Relaxed surfaces of La5Cu3Si4GaFBr (R3m)

Miller indices refer to the conventional cell with roughly a = 4.2 Å, c = 66.3 Å. A slab's termination, or an adsorbate's site, needn't be the most stable one. Unless it was free, the lattice is the bulk crystal's, which may come from another functional.

A (0001) slab (1 Br, 3 Cu, 1 F, 1 Ga, 5 La and 4 Si atoms), relaxed in r2SCAN+rVV10 with the first 7 atoms held:
15
Lattice="4.1626 0 0 -2.0813 3.6049 0 0 0 35.4431" pbc="T T F"
La 0 2.403 14.013
Si 0 0 16.028
Cu 2.081 1.202 16.1
La 0 2.403 18.182
Ga 0 0 20.235
Si 2.081 1.202 20.639
La 0 2.403 22.722
Br 0 0 7.924
La 0 2.403 9.851
Si 2.081 1.202 11.781
Cu 0 0 11.874
Cu 2.081 1.202 24.711
Si 0 0 24.905
La 0 2.403 26.811
F 2.081 1.202 27.817

A (11-20) slab (5 Br, 15 Cu, 5 F, 5 Ga, 25 La and 20 Si atoms), relaxed in r2SCAN+rVV10:
75
Lattice="7.2098 0 0 2.4033 22.2571 0 0 0 23.9651" pbc="T T F"
Br 7.204 7.416 7.643
Ga 7.171 19.965 7.595
Si 4.976 2.18 7.831
La 2.337 9.586 7.809
Si 4.683 11.251 7.817
La 2.537 13.623 7.848
Si 7.368 15.403 7.811
La 2.343 17.802 7.811
Si 4.722 19.978 7.754
La 9.574 22.174 7.794
La 7.228 4.176 8.035
Cu 2.672 1.974 8.061
Cu 6.976 11.643 8.06
Cu 5.075 15.686 8.071
F 2.154 5.02 8.303
Br 3.536 7.492 9.775
La 6.011 9.407 9.812
Si 8.374 20.001 9.816
Cu 6.015 1.939 9.938
Si 1.171 2.042 9.897
La 3.656 4.167 9.888
F 6.052 4.996 9.948
Si 1.235 11.384 9.908
Cu 3.603 11.403 9.943
Si 3.538 15.714 9.886
Cu 8.39 15.676 9.922
La 6.01 17.799 9.895
Ga 3.603 19.989 9.868
La 6.021 22.181 9.89
La 5.983 13.602 9.978
Cu 2.433 1.933 11.983
Si 4.822 2.088 11.983
La 7.265 4.087 11.983
F 2.426 4.908 11.983
Br 7.169 7.368 11.983
La 2.377 9.415 11.983
Si 4.813 11.277 11.983
Cu 7.205 11.398 11.983
La 2.396 13.593 11.983
Si 7.206 15.696 11.983
Cu 4.793 15.763 11.983
La 2.378 17.799 11.983
Si 4.793 20.003 11.983
Ga 7.23 19.993 11.983
La 9.597 22.189 11.983
Cu 6.015 1.939 14.027
F 6.052 4.996 14.017
Cu 3.603 11.403 14.022
La 5.983 13.602 13.987
Cu 8.39 15.676 14.043
Si 1.171 2.042 14.068
La 3.656 4.167 14.078
Si 1.235 11.384 14.057
Si 3.538 15.714 14.079
La 6.01 17.799 14.07
Ga 3.603 19.989 14.097
Si 8.374 20.001 14.149
La 6.021 22.181 14.075
Br 3.536 7.492 14.191
La 6.011 9.407 14.154
F 2.154 5.02 15.662
Cu 2.672 1.974 15.904
La 7.228 4.176 15.931
Cu 6.976 11.643 15.905
Cu 5.075 15.686 15.894
Si 4.976 2.18 16.134
Si 4.683 11.251 16.148
La 2.537 13.623 16.117
La 2.337 9.586 16.156
Si 7.368 15.403 16.154
La 2.343 17.802 16.154
Si 4.722 19.978 16.211
La 9.574 22.174 16.171
Br 7.204 7.416 16.322
Ga 7.171 19.965 16.37

A (0 1 -1 11) slab (4 Br, 12 Cu, 4 F, 4 Ga, 20 La and 16 Si atoms), relaxed in r2SCAN+rVV10 with the first 26 atoms held:
60
Lattice="4.1626 0 0 2.0813 25.8861 0 0 0 28.726" pbc="T T F"
Si 2.081 6.946 11.941
La 4.163 9.35 11.971
Si 2.081 11.8 12.028
F 4.163 14.791 12.407
Br 2.081 17.515 12.627
Cu 4.163 1.202 12.722
La 2.081 3.606 12.753
Ga 4.163 5.985 12.768
Si 4.163 21.52 13.608
Si 2.081 0.527 13.719
La 2.081 24.067 13.723
Cu 2.081 10.445 14.019
La 4.163 12.904 14.082
La 4.163 18.663 14.707
Cu 2.081 20.962 14.675
Si 4.163 5.105 15.04
La 2.081 7.509 15.071
Si 4.163 9.959 15.128
F 2.081 12.95 15.507
Br 4.163 15.674 15.727
Cu 4.163 25.247 15.822
La 4.163 1.765 15.852
Ga 2.081 4.144 15.867
Si 2.081 19.679 16.708
La 4.163 22.226 16.823
Si 2.081 24.572 16.819
Cu 2.081 14.235 8.04
La 4.163 16.498 8.225
La 2.081 11.201 8.809
Si 4.163 8.99 8.928
Si 4.163 13.653 8.959
Ga 2.081 7.83 9.522
F 2.081 16.701 9.461
Br 4.163 19.372 9.474
La 4.163 5.489 9.75
Cu 2.081 3.004 9.892
La 4.163 25.817 10.49
Si 4.163 2.446 10.616
Si 2.081 23.67 10.74
Cu 4.163 12.189 10.867
La 2.081 14.698 11.09
La 2.081 20.691 11.464
Cu 4.163 22.909 11.591
Cu 4.163 8.566 17.15
La 2.081 11.085 17.243
Cu 4.163 19.205 17.8
La 2.081 16.828 17.857
Si 2.081 7.869 18.037
Si 2.081 3.122 18.102
F 4.163 11.761 18.077
La 4.163 5.67 18.227
Cu 2.081 23.29 18.927
La 4.163 25.644 18.952
Ga 4.163 2.169 19.054
Br 2.081 14.008 19.273
Si 4.163 17.955 19.801
Si 4.163 22.537 19.787
La 2.081 20.388 20.075
Cu 2.081 17.345 20.803
La 4.163 15.411 21.195

A (11-26) slab (5 Br, 15 Cu, 5 F, 5 Ga, 25 La and 20 Si atoms), relaxed in r2SCAN+rVV10 with the first 31 atoms held:
75
Lattice="7.2098 0 0 2.4033 22.643 0 0 0 27.4637" pbc="T T F"
La 6.008 17.067 11.771
Br 7.21 6.499 11.912
Ga 3.605 19.085 12.148
Si 8.411 19.482 12.222
La 2.403 8.514 12.288
Si 4.807 10.377 12.637
Cu 7.21 10.441 12.649
La 6.008 21.53 12.605
Cu 6.008 0.84 12.971
Si 1.202 0.986 12.998
La 2.403 12.587 13.05
La 3.605 2.949 13.365
Cu 4.807 14.638 13.434
Si 7.21 14.568 13.421
F 6.008 3.704 13.506
La 2.403 16.685 13.817
Br 3.605 6.116 13.957
Ga 7.21 18.703 14.194
La 6.008 8.131 14.334
Si 4.807 19.1 14.268
Si 1.202 9.994 14.683
Cu 3.605 10.058 14.695
La 2.403 21.148 14.651
Cu 2.403 0.458 15.016
Si 4.807 0.603 15.044
La 6.008 12.204 15.096
La 7.21 2.567 15.411
Si 3.605 14.185 15.466
Cu 8.411 14.255 15.48
F 2.403 3.322 15.552
La 6.008 16.302 15.862
Br 7.366 7.456 7.817
La 2.369 9.463 8.199
Si 4.708 11.157 8.552
Cu 7.018 11.411 8.818
La 2.525 13.439 8.949
Si 7.374 15.244 9.303
Cu 5.067 15.382 9.575
Br 3.528 7.097 9.748
La 2.361 17.548 9.75
Ga 7.188 19.647 9.997
La 6.013 8.898 10.121
Si 4.737 19.747 10.127
La 2.368 21.825 10.52
Si 1.249 10.833 10.605
Cu 3.611 10.879 10.648
Si 4.968 1.367 10.923
La 6.006 12.97 11.037
Cu 2.663 1.165 11.126
Si 3.543 15.036 11.373
Cu 8.402 15.008 11.409
La 7.221 3.308 11.477
F 2.127 4.11 11.939
Br 7.297 5.742 15.98
Ga 3.612 18.435 16.27
Si 8.375 18.542 16.35
La 2.359 7.841 16.361
Cu 6.993 9.866 16.57
Si 4.695 9.496 16.735
La 6.021 20.656 16.703
Cu 5.993 0.01 17.02
Si 1.162 0.072 17.06
La 2.527 11.83 17.138
Cu 5.101 13.922 17.309
La 3.635 2.179 17.444
Si 7.405 13.662 17.521
F 6.012 3.032 17.631
La 2.378 15.968 17.898
Si 4.73 18.133 18.372
Ga 7.177 18.017 18.52
F 1.825 3.176 18.646
La 2.344 20.224 18.732
Cu 5.032 22.401 18.879
La 7.265 1.711 19.235
Si 7.32 22.534 19.152

A (10-17) slab (4 Br, 12 Cu, 4 F, 4 Ga, 20 La and 16 Si atoms), relaxed in r2SCAN+rVV10 with the first 30 atoms held:
60
Lattice="4.1626 0 0 -2.0813 23.7935 0 0 0 30.7335" pbc="T T F"
La 2.081 11.804 12.364
Si 2.081 18.415 12.435
Si 2.081 4.155 12.685
Si 0 14.002 12.818
La 0 20.854 12.797
La 0 6.448 13.103
Si 2.081 23.577 13.053
Cu 2.081 14.487 13.919
F 2.081 7.591 13.956
La 0 16.955 14.271
Ga 0 23.624 14.319
La 0 2.582 14.564
Cu 2.081 19.331 14.657
Cu 2.081 4.866 14.986
Br 2.081 10.736 15.336
La 0 13.078 15.736
Si 0 19.689 15.807
Si 0 5.429 16.057
Si 2.081 15.276 16.19
La 2.081 22.129 16.169
Si 2.081 1.058 16.425
La 2.081 7.722 16.475
F 0 8.865 17.328
Cu 0 15.761 17.291
La 2.081 18.229 17.643
Ga 0 1.105 17.692
La 2.081 3.856 17.936
Cu 0 20.606 18.029
Cu 0 6.14 18.358
Br 0 12.011 18.708
La 0 0.152 8.059
Br 2.081 8.284 8.415
Cu 2.081 2.385 8.534
La 0 10.614 8.941
Si 0 2.974 9.305
Si 2.081 12.6 9.523
Si 0 22.445 9.58
La 2.081 5.278 9.813
Cu 0 13.202 10.521
F 0 6.391 10.593
Ga 2.081 22.42 10.862
La 2.081 15.576 10.981
La 2.081 1.322 11.25
Cu 0 3.617 11.625
Cu 0 17.949 11.576
Br 0 9.478 11.818
La 2.081 14.4 19.135
Si 2.081 20.907 19.192
Si 2.081 6.67 19.282
La 0 23.368 19.428
Si 0 16.564 19.622
La 0 8.873 19.766
Si 0 2.175 19.894
Cu 2.081 17.265 20.303
F 2.081 9.852 20.465
La 0 19.573 21.015
Ga 2.081 2.424 21.209
Cu 2.081 21.918 21.376
Si 0 22.54 22.335
La 0 0.765 22.85

A (01-18) slab (4 Br, 12 Cu, 4 F, 4 Ga, 20 La and 16 Si atoms), relaxed in r2SCAN+rVV10 with the first 23 atoms held:
60
Lattice="4.1626 0 0 0 24.2444 0 0 0 28.7616" pbc="T T F"
Br 2.081 5.355 12.407
Si 0 14.32 12.352
F 0 2.626 12.537
Si 2.081 23.855 12.544
La 2.081 11.994 12.656
La 0 21.418 12.8
Si 0 9.453 12.868
Si 2.081 19.029 13.077
Cu 2.081 9.036 13.997
Ga 0 18.182 14.02
La 0 6.76 14.323
La 2.081 15.821 14.309
La 0 0.968 14.439
Cu 0 13.433 14.587
Cu 2.081 22.766 14.691
Br 0 3.926 15.716
Si 2.081 12.891 15.662
F 2.081 1.196 15.846
Si 0 22.426 15.853
La 0 10.564 15.966
La 2.081 19.989 16.11
Si 2.081 8.024 16.177
Si 0 17.6 16.387
La 0 3.787 8.172
Cu 0 16.126 8.209
Cu 2.081 1.512 8.28
Br 0 6.788 9.036
Si 2.081 15.77 9.11
La 0 13.309 9.204
Si 0 1.056 9.259
F 2.081 4.145 9.371
La 2.081 22.846 9.435
Si 2.081 11.189 9.75
Si 0 20.663 9.808
Cu 0 10.556 10.688
Ga 2.081 19.752 10.684
La 2.081 8.343 10.848
La 0 17.26 10.961
La 2.081 2.367 11.241
Cu 2.081 14.804 11.243
Cu 0 24.097 11.345
Cu 0 7.653 17.273
Ga 2.081 16.796 17.346
La 0 14.416 17.582
La 2.081 5.306 17.676
La 2.081 23.822 17.803
Cu 2.081 12.018 17.9
Cu 0 21.317 18.029
F 0 0.374 18.519
Si 0 11.526 19.027
Si 2.081 20.747 19.004
La 2.081 9.15 19.253
Si 0 6.763 19.439
Br 2.081 2.715 19.487
La 0 18.616 19.49
Si 2.081 16.049 19.642
Cu 2.081 6.278 20.483
La 2.081 13.089 20.753
Ga 0 15.343 20.752
La 0 4.408 21.149

A (1 0 -1 10) slab (4 Br, 12 Cu, 4 F, 4 Ga, 20 La and 16 Si atoms), relaxed in r2SCAN+rVV10 with the first 22 atoms held:
60
Lattice="4.1626 0 0 0 25.2937 0 0 0 27.6351" pbc="T T F"
Cu 2.081 2.351 11.427
Ga 2.081 22.566 11.438
Cu 0 13.457 12.259
La 2.081 15.949 12.279
Cu 0 18.356 12.345
Si 0 3.052 12.414
La 2.081 5.38 12.523
F 0 6.627 13.215
Si 2.081 18.864 13.437
Si 2.081 24.063 13.361
La 0 21.33 13.471
Br 0 9.928 14.164
La 2.081 12.303 14.248
Si 0 14.541 14.405
La 2.081 1.744 14.486
Cu 0 4.063 14.6
Ga 0 24.278 14.61
Cu 2.081 15.169 15.431
La 0 17.662 15.451
Cu 2.081 20.068 15.518
Si 2.081 4.765 15.586
La 0 7.093 15.695
Br 0 6.542 7.675
La 2.081 8.917 7.897
Ga 0 21.192 8.024
Si 0 10.959 8.214
La 2.081 23.602 8.225
Cu 0 0.69 8.539
Cu 2.081 11.694 9.102
Si 2.081 1.363 9.22
La 0 14.117 9.182
La 0 3.737 9.424
Cu 2.081 16.544 9.474
F 2.081 4.957 10.044
Si 0 17.159 10.22
La 2.081 19.616 10.19
Si 0 22.197 10.25
Br 2.081 8.199 10.897
La 0 10.576 11.152
Si 2.081 12.88 11.206
La 0 25.278 11.327
F 2.081 8.441 16.362
Si 0 0.402 16.541
Si 0 20.549 16.631
La 2.081 23.007 16.56
Br 2.081 11.748 17.403
La 0 14.13 17.46
Si 2.081 16.333 17.632
Ga 2.081 0.774 17.703
Cu 2.081 5.776 17.765
La 0 3.43 17.935
Cu 0 17.121 18.223
Si 0 6.456 18.602
La 2.081 19.512 18.632
Cu 0 21.886 18.681
La 2.081 8.712 18.768
F 0 9.762 19.316
Si 2.081 22.615 19.544
Si 2.081 1.922 19.735
La 0 24.819 19.895

A (10-14) slab (3 Br, 9 Cu, 3 F, 3 Ga, 15 La and 12 Si atoms), relaxed in r2SCAN+rVV10 with the first 18 atoms held:
45
Lattice="4.1626 0 0 0 22.7702 0 0 0 28.0493" pbc="T T F"
Cu 0 2.992 12.099
La 2.081 19.128 12.302
Cu 0 12.665 12.468
Si 0 21.783 12.958
Si 2.081 3.39 13.242
La 2.081 15.053 13.182
Br 0 8.746 13.315
Cu 0 17.346 13.916
La 0 5.596 13.995
La 2.081 11.003 14.057
Ga 2.081 21.642 14.218
Si 0 13.109 14.831
La 0 1.557 14.867
F 2.081 6.601 15.007
Si 2.081 17.53 15.106
Cu 2.081 3.753 15.622
La 0 19.889 15.826
Cu 2.081 13.426 15.992
La 0 0.099 8.049
Cu 2.081 2.226 8.849
Si 2.081 21.153 9.352
Si 0 2.69 9.704
Br 2.081 8.054 9.663
La 0 10.267 10.54
La 2.081 4.896 10.575
Ga 0 21 10.615
Cu 2.081 16.629 10.681
La 2.081 0.8 11.395
Si 2.081 12.132 11.376
F 0 5.884 11.472
Si 0 16.854 11.631
Si 2.081 22.36 16.54
Si 0 4.135 16.612
La 0 15.81 16.686
Br 2.081 9.518 16.909
La 2.081 6.24 17.424
Cu 2.081 18.104 17.43
La 0 11.803 17.605
Ga 0 22.469 17.872
F 0 7.1 18.26
Si 2.081 13.84 18.393
Si 0 18.384 18.662
Cu 0 14.459 19.187
La 2.081 20.637 19.169
La 2.081 16.529 20.001

A (11-23) slab (5 Br, 15 Cu, 5 F, 5 Ga, 25 La and 20 Si atoms), relaxed in r2SCAN+rVV10 with the first 29 atoms held:
75
Lattice="7.2098 0 0 -1.2016 22.3542 0 0 0 25.7727" pbc="T T F"
Ga 3.605 19.526 11.048
Si 1.202 19.928 11.086
La 6.008 22.002 11.28
Cu 2.403 1.626 11.465
Si 4.807 1.774 11.479
La 0 3.763 11.665
F 2.403 4.527 11.736
Br 0 6.971 11.964
La 2.403 9.011 12.155
Si 4.807 10.899 12.332
Cu 0 10.963 12.338
La 2.403 13.137 12.541
Si 0 15.143 12.729
Cu 4.807 15.215 12.735
La 2.403 17.288 12.929
Ga 0 19.332 13.12
Si 4.807 19.734 13.158
La 2.403 21.808 13.352
Cu 6.008 1.432 13.537
Si 1.202 1.58 13.551
La 3.605 3.569 13.737
F 6.008 4.333 13.808
Br 3.605 6.777 14.037
La 6.008 8.818 14.228
Si 1.202 10.705 14.404
Cu 3.605 10.769 14.41
La 6.008 12.943 14.613
Si 3.605 14.95 14.801
Cu 1.202 15.021 14.808
Br 0.15 7.527 7.781
La 2.309 9.635 7.96
Si 4.701 11.271 8.191
Cu -0.202 11.551 8.436
La 2.519 13.613 8.391
Si 0.168 15.453 8.573
Cu 5.073 15.623 8.836
La 2.367 17.779 8.801
Ga -0.016 19.913 8.849
Si 4.739 20.015 8.976
La 2.37 22.116 9.179
Si 1.35 1.975 9.375
Cu 6.257 1.801 9.595
Br 3.457 7.299 9.673
La 3.595 3.947 9.75
La 6.005 9.166 9.969
F 5.607 4.886 10.321
Si 1.234 11.158 10.276
Cu 3.602 11.181 10.299
La 6.001 13.337 10.494
Si 3.552 15.433 10.65
Cu 1.195 15.405 10.689
La 6.033 17.535 10.854
La 6.02 17.128 15.001
Ga 3.612 19.266 15.213
Si 1.167 19.376 15.282
La 6.017 21.517 15.439
Cu 2.376 1.177 15.574
Si 4.762 1.221 15.596
La 0.032 3.484 15.813
F 2.486 4.178 15.908
Br 0.215 6.665 16.096
La 2.396 8.772 16.301
Cu -0.183 10.762 16.3
Si 4.73 10.45 16.488
La 2.525 12.773 16.695
Cu 5.101 14.875 16.653
F 5.337 4.399 16.93
Si 0.194 14.641 16.891
La 2.382 16.954 17.062
Si 4.73 19.138 17.333
Cu 6.213 1.093 17.431
Ga -0.032 19.061 17.495
La 2.347 21.268 17.5
Si 1.278 1.23 17.698
La 3.65 3.002 17.666

A (2 0 -2 17) slab (7 Br, 21 Cu, 7 F, 7 Ga, 35 La and 28 Si atoms), relaxed in r2SCAN+rVV10 with the first 45 atoms held:
105
Lattice="4.1626 0 0 -2.0813 48.9776 0 0 0 29.0009" pbc="T T F"
Si 2.081 4.479 12.39
La 0 6.796 12.649
Ga 0 24.015 12.68
La 2.081 26.776 12.735
Si 2.081 43.928 12.796
Cu 2.081 14.872 12.909
Br 0 34.964 12.943
Cu 0 29.084 12.998
La 0 46.387 12.99
Si 0 0.144 13.057
La 0 17.358 13.091
La 2.081 37.328 13.181
Cu 2.081 19.755 13.312
F 2.081 7.995 13.421
Si 0 39.552 13.482
Si 2.081 29.72 14.028
Ga 2.081 0.278 14.318
La 0 32.036 14.287
La 0 3.039 14.373
Si 0 20.191 14.434
Cu 2.081 40.112 14.547
Cu 2.081 5.346 14.636
Br 2.081 11.227 14.582
La 2.081 22.65 14.628
Si 0 25.384 14.696
La 0 42.598 14.729
La 0 13.591 14.819
Cu 2.081 44.996 14.951
Si 2.081 15.815 15.12
F 2.081 33.235 15.059
Si 0 5.982 15.666
La 2.081 8.299 15.925
Ga 2.081 25.518 15.956
La 0 28.28 16.011
Si 0 45.432 16.073
Cu 0 16.375 16.186
Br 2.081 36.468 16.22
Si 2.081 1.647 16.334
Cu 2.081 30.587 16.274
La 2.081 47.891 16.266
La 2.081 18.861 16.367
La 0 38.832 16.457
Cu 0 21.259 16.589
F 0 9.498 16.697
Si 2.081 41.056 16.759
Br 2.081 8.286 7.868
La 0 0.156 8.053
Si 0 22.402 8.158
La 0 10.641 8.255
Cu 2.081 2.416 8.366
Si 2.081 12.655 8.707
Si 0 3.062 9.096
Ga 2.081 22.802 9.214
La 2.081 5.393 9.445
La 0 25.304 9.549
Br 2.081 33.539 9.536
Cu 0 13.329 9.64
Si 0 47.736 9.686
La 2.081 15.742 9.88
La 0 35.874 9.92
Cu 2.081 27.683 9.991
F 0 6.56 10.152
Cu 0 18.163 10.318
Si 2.081 37.914 10.3
Si 0 28.269 10.723
Ga 2.081 47.85 10.951
La 2.081 30.633 11.104
La 2.081 1.56 11.15
Br 0 9.721 11.204
Si 2.081 18.659 11.151
La 0 21.169 11.215
Cu 0 38.583 11.253
Cu 0 3.872 11.369
Si 2.081 23.794 11.476
La 2.081 40.996 11.542
La 2.081 12.074 11.611
F 0 31.782 11.747
Si 0 14.369 11.818
Cu 0 43.41 11.965
Si 0 31.184 17.162
Cu 0 41.77 17.435
La 2.081 33.406 17.495
La 2.081 4.565 17.618
Ga 0 2.03 17.663
Si 2.081 21.646 17.73
La 0 24.109 17.802
Cu 0 6.8 17.919
Br 0 12.779 17.917
La 2.081 44.138 17.985
La 2.081 15.163 18.124
Si 2.081 26.727 18.081
F 0 34.443 18.11
Cu 0 46.507 18.224
Si 0 17.356 18.452
Si 2.081 7.418 18.807
La 0 9.646 19.132
Cu 2.081 18.098 19.091
Si 2.081 47.138 19.186
La 2.081 0.278 19.407
Ga 0 27.073 19.369
La 0 20.44 19.643
F 2.081 10.679 19.742
Cu 2.081 22.807 19.841
Si 0 23.494 20.755
La 2.081 25.547 21.127

A (11-29) slab (6 Br, 18 Cu, 6 F, 6 Ga, 30 La and 24 Si atoms), relaxed in r2SCAN+rVV10 with the first 34 atoms held:
90
Lattice="7.2098 0 0 -1.2016 23.1163 0 0 0 27.4493" pbc="T T F"
Ga 3.605 15.134 11.504
F 4.807 22.81 11.496
Si 1.202 15.523 11.614
La 2.403 8.581 11.828
Br 3.605 2.056 12.159
La 6.008 17.529 12.176
Si 0 10.522 12.372
Cu 4.807 10.59 12.391
La 6.008 4.03 12.713
Cu 1.202 19.442 12.713
Si 3.605 19.585 12.753
La 2.403 12.595 12.954
Si 1.202 5.855 13.224
Cu 3.605 5.917 13.242
La 6.008 21.508 13.293
Ga 0 14.572 13.508
F 1.202 22.247 13.5
Si 4.807 14.961 13.618
La 6.008 8.019 13.832
Br 0 1.494 14.163
La 2.403 16.967 14.18
Cu 1.202 10.028 14.395
Si 3.605 9.959 14.376
La 2.403 3.467 14.716
Cu 4.807 18.88 14.717
Si 0 19.023 14.757
La 6.008 12.033 14.958
Si 4.807 5.292 15.228
Cu 0 5.355 15.246
La 2.403 20.946 15.296
Ga 3.605 14.01 15.512
F 4.807 21.685 15.504
Si 1.202 14.399 15.621
La 2.403 7.457 15.836
La 2.365 9.67 7.951
Br 3.767 3.425 8.129
La 5.923 18.563 8.302
Si 0.164 11.653 8.354
Cu 5.061 11.655 8.592
La 5.873 5.538 8.661
Si 3.689 20.682 8.738
Cu 1.409 20.566 8.95
La 2.372 13.748 8.984
Si 1.188 7.126 9.228
Cu 3.546 7.243 9.374
Ga 0.062 15.973 9.437
La 5.989 22.544 9.469
Si 4.79 16.067 9.587
La 6.052 9.17 9.82
Br -0.126 2.798 9.881
La 2.435 17.999 10.16
Cu 1.209 11.174 10.437
Si 3.576 11.179 10.358
La 2.38 4.606 10.575
Cu 4.798 19.915 10.731
Si -0.031 19.973 10.679
La 6.05 13.225 10.94
F 1.525 0.116 11.013
Si 4.799 6.388 11.241
Cu -0.017 6.507 11.245
La 2.399 22.094 11.36
La 5.996 16.343 16.201
Cu 4.82 9.492 16.342
Br 3.491 0.989 16.382
Si -0.059 9.434 16.426
Cu 1.182 18.272 16.67
Si 3.562 18.327 16.712
La 5.999 2.765 16.782
La 2.391 11.481 16.888
Si 1.233 4.732 17.159
Cu 3.609 4.823 17.234
La 6.04 20.523 17.331
Ga -0.021 13.569 17.548
F 1.273 21.171 17.534
Si 4.748 13.742 17.643
La 5.892 6.879 17.899
Cu 1.438 8.983 18.181
Br 0.275 0.456 18.295
Si 3.759 8.994 18.342
La 2.296 15.704 18.286
Cu 5.004 17.885 18.491
F 4.116 21.237 18.552
Si 0.061 17.989 18.773
La 2.351 2.67 18.897
Cu -0.193 4.354 18.937
La 6.044 11.006 19.042
La 2.439 19.726 19.053
Si 4.771 4.116 19.185
Si 1.171 12.953 19.531
Ga 3.552 12.732 19.636

A (01-12) slab (3 Br, 9 Cu, 3 F, 3 Ga, 15 La and 12 Si atoms), relaxed in r2SCAN+rVV10 with the first 28 atoms held:
45
Lattice="4.1626 0 0 0 22.3865 0 0 0 31.1962" pbc="T T F"
Br 2.081 6.961 12.194
Si 0 19.835 12.375
Cu 0 1.495 12.812
F 0 4.392 13.125
Si 2.081 15.121 13.075
Ga 2.081 19.304 13.526
La 0 8.869 13.608
Si 2.081 1.513 14.023
La 0 12.989 14.053
La 0 17.134 14.501
Si 2.081 10.625 15.007
La 0 21.648 14.988
La 0 3.37 15.432
Cu 2.081 14.935 15.472
Br 0 6.574 15.778
Si 2.081 19.448 15.959
Cu 0 10.56 16.208
Cu 2.081 1.108 16.396
F 2.081 4.005 16.709
Si 0 14.734 16.659
Ga 0 18.917 17.11
La 2.081 8.482 17.192
Si 0 1.126 17.607
La 2.081 12.602 17.637
La 2.081 16.747 18.085
Si 0 10.238 18.591
La 2.081 2.983 19.016
Cu 0 14.548 19.056
La 0 22.35 8.054
Si 2.081 20.354 8.786
Cu 2.081 1.746 9.476
Ga 0 19.59 9.849
Si 0 1.908 10.433
La 2.081 17.534 11.004
La 2.081 21.968 11.446
La 2.081 3.734 11.951
Cu 0 15.443 12.172
Br 2.081 6.258 19.494
Cu 2.081 10.326 19.806
F 0 3.565 20.036
Si 2.081 14.245 20.145
La 0 8.243 20.824
La 0 12.416 21.315
Si 2.081 10.013 22.181
Cu 0 10.023 23.104
